Relaxed structures: amorphous SiO2/HfO2 with an oxide layer of 75% Tb and 25% Po

Each slab has the added oxide between SiO2 below and HfO2 above. Learned potentials melted, quenched and relaxed it. DFT then relaxed only its middle, for up to 12 steps.

A slab (Hf24O109Po2Si24Tb6), relaxed in r2SCAN:
165
Lattice="10.5 0 0 0 10.5 0 0 0 29" pbc="T T F"
O 3.003 5.303 5.063
O 2.218 7.992 5.097
O 0.328 6.162 5.296
O 0.389 10.054 5.333
O 3.007 0.001 5.626
O 3.948 2.685 5.617
Si 1.937 6.441 5.601
O 8.006 0.011 5.754
O 5.602 4.932 5.843
O 9.13 8.247 5.822
Si 4.059 4.326 5.909
Si 1.809 9.397 5.859
O 8.254 5.712 6.061
Si 9.46 9.825 6.117
Si 9.542 6.713 6.174
Si 3.913 1.186 6.336
O 5.473 0.71 6.492
Si 6.841 5.403 6.841
Si 6.946 0.243 6.998
O 2.064 6.485 7.226
O 3.537 4.511 7.39
O 1.465 8.93 7.421
O 9.767 10.467 7.607
O 6.519 6.773 7.664
O 10.076 6.903 7.701
O 3.166 1.264 7.781
O 7.665 1.368 7.949
O 7.048 4.171 7.896
O 6.835 9.361 7.868
Si 1.074 7.456 8.062
Si 9.141 1.09 8.623
Si 6.793 7.977 8.723
O 10.055 2.446 8.859
Si 3.643 4.392 9
Si 3.18 1.366 9.382
Si 6.559 4.357 9.424
O 5.066 4.969 9.478
O 3.663 2.889 9.632
O 2.445 5.293 9.564
O 8.186 7.756 9.57
O 1.189 7.494 9.666
O 5.498 8.261 9.654
O 4.055 0.14 9.998
O 1.663 1.321 9.999
O 10.048 5.624 9.954
O 8.887 0.335 10.084
Si 0.471 2.412 10.246
O 7.424 5.472 10.154
O 6.787 3.006 10.251
Si 8.692 6.413 10.361
Si 1.099 5.434 10.455
Si 4.685 9.268 10.656
O 0.999 3.809 10.833
O 3.428 8.209 11.052
O 10.095 1.919 11.537
Si 8.892 0.801 11.656
Po 1.56 8.213 11.75
Si 6.834 2.94 11.881
O 1.432 6.211 11.89
O 8.821 6.606 11.967
O 5.465 9.416 12.017
O 7.523 1.499 12.146
O 5.306 3.089 12.359
O 7.782 4.108 12.511
O 9.33 10.236 12.818
Si 8.15 5.601 13.087
Tb 4.944 7.556 13.137
O 4.279 5.44 13.331
O 1.657 0.826 13.351
Si 4.458 3.856 13.526
O 6.837 6.341 13.627
O 2.634 8.471 13.593
Po 0.966 2.675 13.651
O 3.003 3.169 13.809
O 9.301 5.284 14.214
O 9.388 1.793 14.43
Si 9.318 0.154 14.459
Hf 2.191 10.04 14.824
O 5.207 3.557 14.931
O 0.68 7.081 15.027
O 4.731 7.588 15.247
O 8.023 10.05 15.204
O 0.166 10.156 15.288
Si 9.854 6.289 15.452
O 1.124 2.691 15.631
Tb 5.873 5.609 15.579
O 3.636 0.587 15.652
O 8.549 7.192 15.819
Tb 2.676 6.968 15.96
Tb 3.395 2.809 16.213
Tb 9.24 3.174 16.27
O 7.535 4.559 16.499
O 10.399 5.128 16.52
O 3.959 5.17 16.651
Hf 7.51 8.754 16.65
O 2.35 9.113 16.699
O 9.557 1.567 17.725
O 6.42 7.006 17.706
O 5.858 9.508 17.659
Tb 0.388 10.326 17.721
Hf 4.013 10.428 17.672
O 4.859 1.82 17.753
O 8.934 9.147 17.867
O 2.257 1.064 18
O 2.22 3.825 18.093
O 2.146 6.461 18.145
Hf 7.544 5.358 18.361
O 9.3 6.502 18.412
O 9.01 3.969 18.583
Hf 0.415 5.12 18.599
Hf 3.847 5.024 18.68
O 5.836 4.294 18.792
O 3.825 8.922 19.178
O 0.561 8.873 19.411
Hf 5.823 8.037 19.507
Hf 2.174 2.323 19.623
Hf 9.343 2.262 19.62
Hf 5.5 2.382 19.607
Hf 2.212 7.795 19.692
Hf 9.155 8.022 19.668
O 0.516 3.574 19.903
O 7.405 1.673 19.98
O 3.798 3.574 20.037
O 4.029 6.503 20.045
O 7.41 9.007 19.968
O 0.442 1.045 20.07
O 3.979 1.054 20.1
O 7.327 6.448 20.117
O 0.596 6.381 20.174
O 9.205 7.587 21.75
O 2.198 2.339 21.769
O 5.695 2.34 21.765
O 9.197 2.341 21.766
O 2.199 7.586 21.752
O 5.702 7.59 21.751
O 5.7 5.06 21.944
O 9.2 5.059 21.95
O 2.202 5.057 21.952
O 2.2 10.312 21.956
O 5.699 10.313 21.96
O 9.202 10.313 21.954
Hf 0.45 0.928 22.248
Hf 7.451 0.929 22.249
Hf 0.452 6.174 22.232
Hf 3.951 6.176 22.231
Hf 7.451 6.178 22.23
Hf 3.949 0.929 22.252
Hf 5.7 3.595 23.345
Hf 9.198 3.593 23.348
Hf 2.2 8.835 23.34
Hf 5.701 8.838 23.341
Hf 9.202 8.836 23.337
Hf 2.201 3.592 23.35
O 0.446 2.294 23.722
O 3.951 2.297 23.726
O 7.448 2.299 23.721
O 0.45 7.538 23.708
O 3.954 7.544 23.703
O 7.453 7.544 23.703
O 0.451 4.737 23.766
O 3.952 4.741 23.766
O 7.447 4.743 23.764
O 0.45 9.981 23.769
O 3.947 9.984 23.775
O 7.453 9.985 23.77

A slab (Hf24O109Po2Si24Tb6), relaxed in r2SCAN:
165
Lattice="10.5 0 0 0 10.5 0 0 0 29" pbc="T T F"
O 2.867 2.865 5.229
O 5.545 3.432 5.196
O 0.218 3.483 5.191
O 0.972 0.906 5.328
O 7.656 1.917 5.265
O 0.403 8.743 5.385
O 8.999 10.304 5.384
O 10.279 6.094 5.502
O 8.203 4.44 5.601
Si 1.363 2.436 5.718
Si 7.058 3.302 5.813
O 2.228 7.192 5.914
Si 0.024 10.211 5.906
Si 9.795 4.607 5.952
Si 7.805 0.562 6.13
Si 4.264 2.882 6.075
Si 0.621 7.326 6.125
O 6.435 10.212 6.125
O 4.045 9.175 6.375
O 4.459 1.349 6.604
Si 3.308 7.849 6.923
Si 5.028 10.358 6.908
O 4.31 6.599 7.213
O 1.403 2.57 7.34
O 4.238 3.925 7.333
O 6.815 3.069 7.384
O 0.079 10.281 7.543
O 10.083 4.404 7.563
O 8.265 0.832 7.675
O 2.075 5.135 7.745
O 0.199 7.421 7.709
Si 3.682 5.298 7.966
Si 1.043 3.939 8.139
O 2.537 8.238 8.312
O 5.268 10.115 8.487
Si 9.358 0.05 8.596
Si 6.841 3.318 9.046
Si 1.172 7.689 8.995
O 8.726 9.149 9.015
O 6.783 4.931 9.333
O 0.811 3.592 9.64
O 3.79 5.285 9.608
O 8.213 2.838 9.815
O 9.828 0.887 9.876
O 5.536 2.66 9.867
O 1.438 6.337 9.856
Si 5.272 9.711 10.034
O 8.049 7.086 10.238
O 0.682 8.664 10.193
O 4.468 8.339 10.256
Si 8.131 8.68 10.425
O 2.849 2.208 10.605
O 6.755 9.465 10.637
Si 2.638 5.708 10.709
Si 7.162 5.825 10.651
O 4.603 0.386 10.874
Si 4.451 1.971 10.937
Si 9.183 2.021 10.865
Si 1.536 3.074 10.96
O 5.792 6.41 11.353
O 2.107 4.453 11.621
O 0.199 2.447 11.678
Si 4.635 7.537 11.666
Si 0.18 8.396 11.741
O 9.118 9.031 11.684
O 7.761 4.918 11.849
O 3.259 6.677 11.829
O 8.432 1.497 12.15
O 0.076 6.85 12.131
O 4.663 2.422 12.487
Po 5.882 4.23 12.796
O 0.865 9.324 12.844
O 4.897 8.505 12.874
Tb 9.835 0.305 13.395
Po 0.167 5.502 13.724
O 5.045 5.616 14.066
O 6.927 3.658 14.406
O 1.9 4.131 14.569
O 9.063 5.981 14.745
O 1.461 6.744 14.697
O 1.022 0.635 14.818
O 7.109 0.037 14.917
Tb 5.084 9.143 14.889
O 9.407 9.256 14.942
Hf 3.248 5.523 15.211
Tb 2.566 2.127 15.256
O 6.98 8.001 15.302
Tb 7.043 5.809 15.51
Tb 1.146 8.987 15.486
O 4.319 0.655 15.616
Si 7.93 9.276 15.596
Tb 6.26 1.956 15.679
O 3.898 7.461 15.655
O 4.258 3.709 15.782
O 2.883 5.569 17.236
O 7.982 9.547 17.194
O 7.999 2.061 17.286
O 7.846 5.037 17.294
O 2.734 9.199 17.307
O 2.812 2.109 17.447
O 0.167 9.454 17.412
O 0.143 5.232 17.455
O 5.396 5.738 17.474
O 5.314 9.14 17.472
O 0.063 2.113 17.571
O 5.354 2.107 17.665
Hf 4.076 7.417 17.756
Hf 4.018 0.333 17.865
Hf 9.356 0.442 17.937
Hf 9.344 3.819 17.921
Hf 4.089 3.898 17.869
Hf 6.807 5.642 19.032
Hf 1.295 5.673 18.987
O 7.768 7.368 18.992
Hf 1.351 9.049 19.035
Hf 6.752 9.041 19.028
Hf 1.473 2.141 19.089
Hf 6.768 2.108 19.14
O 2.586 7.348 19.067
O 2.574 3.917 19.207
O 2.567 0.354 19.269
O 7.884 0.36 19.336
O 7.924 3.79 19.418
O 5.312 0.345 19.488
O 5.362 3.902 19.477
O 0.174 7.379 19.538
O 5.289 7.425 19.484
O 0.063 0.385 19.552
O 0.077 3.826 19.571
O 1.235 2.119 21.18
O 6.484 2.118 21.178
O 1.236 5.62 21.181
O 6.486 5.62 21.18
O 1.236 9.118 21.179
O 6.486 9.118 21.18
O 3.957 2.117 21.374
O 9.208 2.116 21.373
O 3.957 5.615 21.375
O 9.208 5.615 21.375
O 3.958 9.114 21.375
O 9.207 9.116 21.375
Hf 5.071 0.366 21.662
Hf 10.321 0.366 21.662
Hf 5.071 3.865 21.663
Hf 10.323 3.865 21.663
Hf 5.072 7.365 21.664
Hf 10.322 7.367 21.663
Hf 2.485 2.114 22.763
Hf 7.735 2.114 22.763
Hf 2.485 5.614 22.766
Hf 7.736 5.614 22.765
Hf 2.486 9.113 22.765
Hf 7.735 9.114 22.763
O 1.19 0.368 23.137
O 6.439 0.369 23.136
O 1.189 3.868 23.137
O 6.44 3.868 23.135
O 1.189 7.37 23.139
O 6.439 7.368 23.139
O 3.631 0.364 23.186
O 8.881 0.364 23.186
O 3.631 3.864 23.189
O 8.881 3.864 23.188
O 3.63 7.362 23.188
O 8.88 7.364 23.187

A slab (Hf24O109Po2Si24Tb6), relaxed in r2SCAN:
165
Lattice="10.5 0 0 0 10.5 0 0 0 29" pbc="T T F"
O 1.528 5.65 5.111
O 10.086 7.745 5.211
O 2.357 2.89 5.313
O 7.409 8.107 5.299
O 4.692 8.739 5.252
O 2.846 0.21 5.36
O 0.362 1.265 5.386
O 3.949 4.829 5.736
O 2.122 8.178 5.731
Si 0.961 7.053 5.793
O 8.904 10.155 5.78
Si 1.901 1.433 5.874
Si 2.369 4.428 5.866
Si 8.849 8.543 5.932
O 8.444 2.309 6.012
O 6.804 4.389 6.025
Si 3.306 9.261 5.958
Si 5.981 8.136 6.062
Si 9.491 1.085 6.232
Si 5.364 5.053 6.506
O 5.612 6.641 6.546
Si 8.04 3.655 6.835
O 9.398 4.539 7.087
O 1.598 4.3 7.322
O 0.579 6.617 7.31
O 6.166 9.104 7.37
O 1.927 1.31 7.507
O 8.875 8.168 7.506
O 3.611 9.394 7.558
O 9.86 1.13 7.819
Si 0.256 5.11 7.825
O 5.057 4.369 7.937
O 7.438 3.297 8.312
Si 4.966 9.235 8.449
Si 0.757 1.27 8.624
Si 9.767 8.968 8.822
O 0.572 10.025 8.921
Si 6.093 3.822 9.083
O 4.896 0.164 9.195
O 0.095 4.898 9.387
O 10.319 7.697 9.692
O 4.815 8.152 9.691
O 8.633 9.707 9.695
O 1.061 2.297 9.757
O 5.204 2.687 9.797
Si 5.426 1.2 10.283
O 6.582 4.802 10.281
O 6.974 0.935 10.481
O 2.174 8.414 10.643
Si 10.406 5.005 10.968
Si 0.718 7.781 11.03
Si 7.952 10.276 11.032
Si 1.492 2.525 11.342
O 8.916 5.484 11.324
O 0.955 6.189 11.492
Po 3.924 8.818 11.482
O 2.831 3.365 11.596
O 4.616 0.834 11.659
Si 7.473 4.746 11.659
O 0.342 3.687 11.78
O 7.267 9.079 11.845
O 1.33 1.111 12.004
O 7.879 3.231 12.05
O 8.835 0.714 12.082
O 10.455 8.515 12.221
O 6.815 5.584 12.837
Si 8.089 1.935 13.004
Tb 2.601 4.975 12.985
O 3.271 7.321 12.955
Po 8.434 7.71 13.185
Si 5.082 0.904 13.268
O 6.588 1.441 13.343
Tb 0.189 0.023 13.463
O 5.18 9.77 13.54
O 2.246 9.517 14.047
O 4.041 1.524 14.225
O 9.051 2.047 14.254
Si 2.813 8.071 14.403
O 4.168 5.072 14.494
O 6.641 7.797 14.451
O 9.053 9.131 14.469
O 1.454 4.61 14.814
O 8.937 6.345 14.843
O 0.896 1.349 14.946
Si 5.648 9.014 14.915
Tb 6.316 5.529 15.037
O 4.218 8.249 15.299
O 1.966 7.189 15.45
O 6.749 3.559 15.631
Tb 2.738 0.878 15.926
Hf 0.012 5.698 15.982
Hf 3.108 4.623 16.142
O 6.362 9.805 16.078
Hf 10.06 2.176 16.155
O 3.82 2.831 16.426
Tb 8.145 8.334 16.496
O 9.561 4.126 16.746
O 9.031 0.798 16.998
Hf 5.878 2.587 17.018
O 3.973 6.194 17.143
O 6.773 6.604 17.139
O 10.034 7.187 17.238
Hf 3.112 8.127 17.346
O 1.404 9.405 17.25
O 3.92 10.007 17.303
O 1.266 1.867 17.361
O 1.504 5.038 17.388
O 5.277 4.163 18.096
O 7.419 2.4 18.354
O 8.748 9.179 18.398
Hf 0.217 8.643 18.544
O 4.869 1.668 18.633
Hf 5.481 6.252 18.643
O 1.846 7.375 18.808
O 4.657 8.121 18.794
Hf 8.553 0.719 18.973
Tb 8.624 4.188 18.991
Hf 4.816 10.186 19.124
Hf 1.307 1.565 19.307
O 9.947 2.381 19.29
Hf 1.719 5.402 19.293
O 2.55 3.191 19.46
Hf 4.49 3.278 19.745
O 10.495 10.429 19.739
O 6.743 0.039 19.777
O 6.773 5.247 19.843
O 3.706 5.34 19.842
O 10.344 5.298 19.832
O 3.048 0.201 19.875
O 1.519 1.546 21.489
O 5.02 1.545 21.491
O 8.522 1.548 21.491
O 1.522 6.795 21.489
O 5.021 6.795 21.486
O 8.52 6.797 21.489
O 1.524 4.269 21.685
O 5.022 4.268 21.686
O 8.522 4.27 21.684
O 1.527 9.52 21.687
O 5.023 9.518 21.687
O 8.522 9.521 21.686
Hf 3.275 0.134 21.977
Hf 6.773 0.134 21.976
Hf 10.274 0.133 21.974
Hf 3.273 5.383 21.973
Hf 6.773 5.384 21.972
Hf 10.273 5.384 21.971
Hf 1.523 2.797 23.074
Hf 5.023 2.798 23.076
Hf 8.523 2.798 23.074
Hf 1.524 8.047 23.073
Hf 5.022 8.046 23.073
Hf 8.522 8.048 23.073
O 3.271 1.506 23.446
O 6.772 1.505 23.446
O 10.273 1.501 23.446
O 3.275 6.755 23.443
O 6.771 6.754 23.443
O 10.271 6.752 23.444
O 3.273 3.946 23.503
O 6.773 3.946 23.5
O 10.273 3.943 23.497
O 3.273 9.195 23.505
O 6.772 9.195 23.502
O 10.273 9.192 23.497

A slab (Hf24O109Po2Si24Tb6), relaxed in r2SCAN:
165
Lattice="10.5 0 0 0 10.5 0 0 0 29" pbc="T T F"
O 2.196 9.582 5.007
O 3.457 1.497 5.146
O 4.907 9.695 5.165
O 2.229 6.995 5.292
O 3.56 4.339 5.389
O 10.252 8.343 5.522
Si 3.481 10.419 5.577
Si 1.383 8.343 5.726
O 7.583 8.795 5.777
Si 3.714 2.834 6.076
Si 2.72 5.62 6.056
Si 6.082 9.27 6.242
O 10.402 2.577 6.287
O 9.355 0.16 6.362
O 1.267 4.969 6.376
Si 9.071 9.065 6.433
O 5.261 2.635 6.596
O 6.335 0.138 7.057
Si 9.438 1.567 7.143
Si 0.986 3.529 7.051
O 5.471 8.047 7.106
O 2.467 2.821 7.173
O 3.37 10.364 7.217
O 7.912 2.169 7.296
O 3.667 6.087 7.302
O 1.453 8.596 7.332
Si 6.341 1.71 7.412
O 9.073 8.654 8.022
Si 4.519 7.212 8.114
Si 2.511 9.425 8.235
O 0.241 3.894 8.424
O 10.253 1.353 8.537
O 9.43 6.233 8.762
O 3.45 8.221 8.825
O 5.94 1.646 9.003
O 5.535 6.459 9.107
Si 9.195 7.728 9.305
O 1.842 10.365 9.336
Si 10.29 5.019 9.503
Si 0.677 0.913 9.766
O 7.896 8.114 10.241
O 10.465 8.132 10.248
O 1.047 5.508 10.331
Si 6.108 0.959 10.454
O 1.309 2.157 10.567
O 9.182 4.415 10.59
O 7.518 0.148 10.679
Si 5.547 6.232 10.698
O 4.955 10.317 10.813
O 10.368 0.14 10.933
O 4.616 4.955 10.995
O 7.004 5.884 11.311
O 4.842 7.566 11.304
Si 7.732 9.22 11.435
O 6.075 2.201 11.474
Si 10.475 9.144 11.493
Si 8.322 5.074 11.819
Si 4.964 9.063 11.883
O 3.142 3.078 12.043
Si 1.787 2.201 12.123
Si 4.04 4.385 12.382
Tb 1.006 5.133 12.441
O 9.083 9.036 12.364
O 1.215 8.784 12.465
O 6.498 9.044 12.475
O 2.164 0.747 12.698
O 7.814 3.832 12.746
O 9.341 6.006 12.677
Si 6.53 2.842 12.888
O 3.804 9.262 12.994
O 0.768 3.009 13.081
O 3.111 5.456 13.114
O 5.27 3.838 13.314
Si 2.281 9.753 13.296
O 6.755 1.726 13.982
O 0.728 5.527 14.643
Tb 9.834 7.28 14.627
O 1.841 9.664 14.817
O 9.959 1.087 15.092
Po 3.852 2.344 15.298
Tb 0.21 3.154 15.463
Tb 7.79 0.897 15.665
O 2.416 3.932 15.662
Po 2.643 6.002 15.682
O 9.274 9.19 15.831
O 8.479 6.405 15.901
O 5.129 3.614 16.128
Hf 0.469 10.307 16.198
O 5.099 1.08 16.341
O 1.829 1.639 16.298
O 8.565 2.945 16.348
Tb 6.827 5.036 16.418
O 1.162 7.368 16.361
O 5.252 6.591 16.517
Tb 8.769 7.81 17.702
O 2.73 5.807 17.76
O 7.263 1.053 17.884
O 10.368 1.051 17.916
O 6.823 8.927 17.981
O 0.302 9.1 18.017
O 0.153 3.576 18.053
O 3.41 0.805 18.209
Hf 5.218 2.03 18.166
O 6.831 3.557 18.238
Hf 5.35 7.545 18.224
O 3.53 3.274 18.252
O 3.485 8.456 18.252
Hf 1.827 2.106 18.426
Hf 8.755 2.47 18.378
O 7.231 6.243 18.386
Hf 1.599 7.46 18.492
O 10.226 6.477 18.7
Hf 3.426 4.788 19.61
O 5.016 6.046 19.586
Hf 7.06 10.176 19.607
O 5.359 0.802 19.738
Hf 0.167 4.848 19.686
Hf 3.512 9.98 19.666
Hf 10.418 10.242 19.695
Hf 6.735 4.854 19.757
O 1.638 0.801 19.929
O 8.753 1.005 19.908
O 8.746 3.904 19.998
O 1.84 6.044 20.025
O 8.754 8.873 20.007
O 1.742 3.487 20.114
O 1.709 8.784 20.143
O 5.3 8.807 20.127
O 5.188 3.575 20.191
O 3.487 4.72 21.802
O 6.99 4.721 21.801
O 10.488 4.721 21.8
O 3.485 9.968 21.782
O 6.987 9.969 21.784
O 10.488 9.969 21.782
O 3.492 2.195 21.991
O 6.991 2.197 21.992
O 10.49 2.198 21.991
O 3.49 7.443 21.985
O 6.989 7.442 21.984
O 10.489 7.442 21.983
Hf 1.741 3.312 22.287
Hf 5.241 3.312 22.288
Hf 8.74 3.313 22.287
Hf 1.739 8.56 22.267
Hf 5.24 8.56 22.267
Hf 8.74 8.558 22.267
Hf 3.49 0.721 23.37
Hf 6.991 0.723 23.371
Hf 10.49 0.723 23.37
Hf 3.489 5.98 23.381
Hf 6.989 5.979 23.381
Hf 10.489 5.979 23.38
O 1.741 9.934 23.735
O 5.238 9.934 23.734
O 8.742 9.932 23.735
O 1.741 1.873 23.806
O 5.242 1.872 23.809
O 8.74 1.872 23.809
O 1.737 4.687 23.756
O 5.239 4.688 23.755
O 8.738 4.687 23.756
O 1.738 7.129 23.8
O 5.239 7.13 23.802
O 8.739 7.128 23.802

A slab (Hf24O109Po2Si24Tb6), relaxed in r2SCAN:
165
Lattice="10.5 0 0 0 10.5 0 0 0 30" pbc="T T F"
O 2.8 1.732 5.482
O 3.78 4.45 5.575
O 2.109 9.531 5.715
O 5.702 6.305 5.83
O 2.849 6.98 5.907
Si 4.111 5.93 6.226
Si 3.501 2.99 6.264
O 8.087 7.658 6.301
Si 2.239 0.499 6.413
O 0.204 7.961 6.613
Si 1.842 8.138 6.556
O 8.111 5.045 6.703
Si 7.133 6.383 6.702
O 0.777 1.049 6.839
O 4.866 2.257 6.754
O 9.102 10.183 6.818
O 8.94 2.442 7.127
Si 9.228 8.556 7.07
Si 9.775 1.052 7.427
O 2.535 3.349 7.529
O 3.264 0.193 7.694
Si 8.142 3.76 7.728
O 4.159 5.885 7.85
O 6.579 3.515 8.006
O 2.259 8.384 8.125
Si 5.511 2.351 8.229
O 6.653 6.576 8.245
O 4.837 8.443 8.258
Si 3.508 9.333 8.588
Si 5.133 6.892 8.693
O 8.918 8.432 8.661
O 6.283 1.079 8.874
O 9.939 0.973 9.047
Si 2.794 3.078 9.098
O 8.663 4.085 9.239
O 4.367 2.756 9.297
O 1.783 1.969 9.568
O 3.148 9.662 10.121
Si 0.342 1.668 10.207
O 2.875 4.375 10.154
O 4.662 6.446 10.175
Si 8.395 8.733 10.193
O 10.399 5.732 10.318
Si 6.814 0.777 10.432
O 8.139 10.339 10.355
Si 9.506 4.415 10.518
O 6.934 8.151 10.749
O 10.329 3.066 10.869
Si 4.125 5.115 10.981
O 7.104 2.238 11.083
O 1.749 7.516 11.091
O 9.618 8.155 11.104
O 5.53 4.278 11.187
O 0.649 0.682 11.416
Si 0.209 6.957 11.37
Si 2.831 8.705 11.397
O 5.784 10.418 11.369
O 8.295 4.612 11.606
Si 6.897 3.683 11.812
O 4.31 8.312 11.903
Si 5.883 8.832 11.89
O 3.569 5.422 12.48
O 2.077 9.474 12.636
O 0.043 6.293 12.823
Si 1.21 0.337 12.879
O 6.915 3.724 13.409
O 6.37 8.547 13.367
O 7.917 1.176 13.589
O 2.283 1.294 13.64
O 10.453 0.276 13.829
Tb 8.835 5.192 13.929
Po 2.999 3.977 14.001
Po 1.954 7.367 14.362
Si 8.95 0.377 14.454
Tb 6.209 1.975 14.658
O 8.683 9.308 14.775
O 7.671 6.473 15.013
O 4.619 3.945 15.112
O 1.944 5.341 15.079
O 0.285 7.953 15.136
Si 2.585 1.191 15.316
Hf 6.915 8.35 15.329
O 4.201 1.127 15.4
O 2.094 2.708 15.72
O 6.349 10.274 15.687
O 3.213 7.982 15.755
O 9.43 4.568 15.878
O 9.155 0.925 16.001
O 1.84 10.465 16.022
Hf 9.892 9.309 16.591
O 6.603 2.367 16.779
O 5.982 7.331 16.862
Tb 0.775 4.086 16.991
O 8.445 8.138 17.032
Tb 8.107 5.986 17.172
Hf 5.379 0.489 17.259
Tb 4.652 3.709 17.495
Hf 2.652 9.08 17.456
O 0.812 8.243 17.582
Hf 8.441 1.722 17.907
O 3.923 1.681 18.033
O 4.621 9.318 17.976
O 10.111 2.768 18.231
O 2.835 4.805 18.19
O 9.577 10.485 18.332
O 6.186 5.283 18.379
O 10.236 5.589 18.4
O 6.877 0.467 18.574
Hf 5.122 7.222 18.665
O 3.034 7.461 18.797
O 2.089 10.373 18.813
Hf 1.049 6.942 19.15
O 7.832 3.089 19.432
O 6.371 8.189 19.774
Hf 2.977 1.256 19.887
O 4.742 3.36 19.85
O 1.964 2.98 20.047
Tb 9.908 4.077 20.156
Hf 3.119 4.567 20.237
O 0.036 8.18 20.176
Hf 10.217 10.071 20.235
Hf 6.529 4.431 20.259
Hf 6.489 10.035 20.326
O 4.827 5.854 20.609
O 4.764 0.503 20.709
O 8.222 5.453 20.715
O 1.341 5.638 20.691
O 8.344 0.267 20.777
O 1.183 0.696 20.872
O 3.032 4.484 22.413
O 6.532 4.483 22.416
O 10.031 4.485 22.417
O 3.032 9.733 22.414
O 6.531 9.734 22.415
O 10.03 9.735 22.413
O 3.032 1.76 22.61
O 6.532 1.761 22.612
O 10.032 1.761 22.611
O 3.032 7.011 22.612
O 6.533 7.01 22.611
O 10.033 7.013 22.608
Hf 1.281 0.648 22.896
Hf 4.782 0.648 22.898
Hf 8.281 0.649 22.898
Hf 1.281 5.899 22.899
Hf 4.782 5.898 22.899
Hf 8.283 5.898 22.899
Hf 3.032 3.234 23.997
Hf 6.532 3.235 23.999
Hf 10.032 3.234 23.999
Hf 3.032 8.484 23.999
Hf 6.534 8.483 23.998
Hf 10.032 8.483 23.997
O 1.281 2.088 24.422
O 4.782 2.088 24.423
O 8.282 2.09 24.424
O 1.285 4.529 24.371
O 4.778 4.529 24.372
O 8.279 4.53 24.373
O 1.281 7.338 24.424
O 4.783 7.338 24.423
O 8.284 7.338 24.424
O 1.28 9.779 24.369
O 4.781 9.778 24.372
O 8.281 9.778 24.371
